Relaxed crystal structures

Zn4MnSe4S (Imm2), relaxed in r2SCAN:
{"group": "Imm2", "cell": {"a": 3.99, "b": 19.926, "c": 5.663}, "sites": [["Zn", "4d", 0, 0.2011, 0], ["Zn", "4d", 0, 0.4024, 0.0028], ["Mn", "2a", 0, 0, 0.0322], ["Se", "4d", 0, 0.0999, 0.7542], ["Se", "4d", 0, 0.3016, 0.7518], ["S", "2b", 0, 0.5, 0.7701]]}

ZnMnS2 (P3m1), relaxed in r2SCAN:
{"group": "P3m1", "cell": {"a": 3.851, "c": 6.395}, "sites": [["Zn", "1a", 0, 0, 0], ["Mn", "1b", "1/3", "2/3", 0.4987], ["S", "1a", 0, 0, 0.6338], ["S", "1b", "1/3", "2/3", 0.1203]]}

ZnMnS2 (P3m1), relaxed in r2SCAN+U:
{"group": "P3m1", "cell": {"a": 3.878, "c": 6.425}, "sites": [["Zn", "1a", 0, 0, 0], ["Mn", "1b", "1/3", "2/3", 0.4983], ["S", "1a", 0, 0, 0.6361], ["S", "1b", "1/3", "2/3", 0.1178]]}

ZnMnSe2 (R3m), relaxed in r2SCAN:
{"group": "R3m", "cell": {"a": 4.052, "c": 20.138}, "sites": [["Zn", "3a", 0, 0, 0], ["Mn", "3a", 0, 0, 0.4995], ["Se", "3a", 0, 0, 0.3734], ["Se", "3a", 0, 0, 0.8779]]}

CdZnMnTe3 (Imm2), relaxed in r2SCAN:
{"group": "Imm2", "cell": {"a": 4.446, "b": 4.457, "c": 19.147}, "sites": [["Cd", "2a", 0, 0, 0], ["Zn", "2a", 0, 0, 0.333], ["Mn", "2a", 0, 0, 0.6725], ["Te", "2b", 0, 0.5, 0.2554], ["Te", "2b", 0, 0.5, 0.5909], ["Te", "2b", 0, 0.5, 0.91]]}

Zn4MnS5 (P3m1), relaxed in r2SCAN:
{"group": "P3m1", "cell": {"a": 3.822, "c": 31.555}, "sites": [["Zn", "1a", 0, 0, 0], ["Zn", "1a", 0, 0, 0.1973], ["Zn", "1a", 0, 0, 0.3949], ["Zn", "1a", 0, 0, 0.5923], ["Zn", "1a", 0, 0, 0.7961], ["Zn", "1b", "1/3", "2/3", 0.0986], ["Zn", "1b", "1/3", "2/3", 0.2961], ["Zn", "1b", "1/3", "2/3", 0.4937], ["Mn", "1b", "1/3", "2/3", 0.6947], ["Mn", "1b", "1/3", "2/3", 0.8984], ["S", "1a", 0, 0, 0.0741], ["S", "1a", 0, 0, 0.2715], ["S", "1a", 0, 0, 0.4691], ["S", "1a", 0, 0, 0.6664], ["S", "1a", 0, 0, 0.8702], ["S", "1b", "1/3", "2/3", 0.1728], ["S", "1b", "1/3", "2/3", 0.3703], ["S", "1b", "1/3", "2/3", 0.5678], ["S", "1b", "1/3", "2/3", 0.7712], ["S", "1b", "1/3", "2/3", 0.975]]}

Zn4MnTe4Se (I-4), relaxed in r2SCAN:
{"group": "I-4", "cell": {"a": 9.586, "c": 6.071}, "sites": [["Zn", "8g", 0.0948, 0.3105, 0.4854], ["Mn", "2a", 0, 0, 0], ["Te", "8g", 0.1033, 0.7928, 0.743], ["Se", "2c", 0, 0.5, 0.25]]}
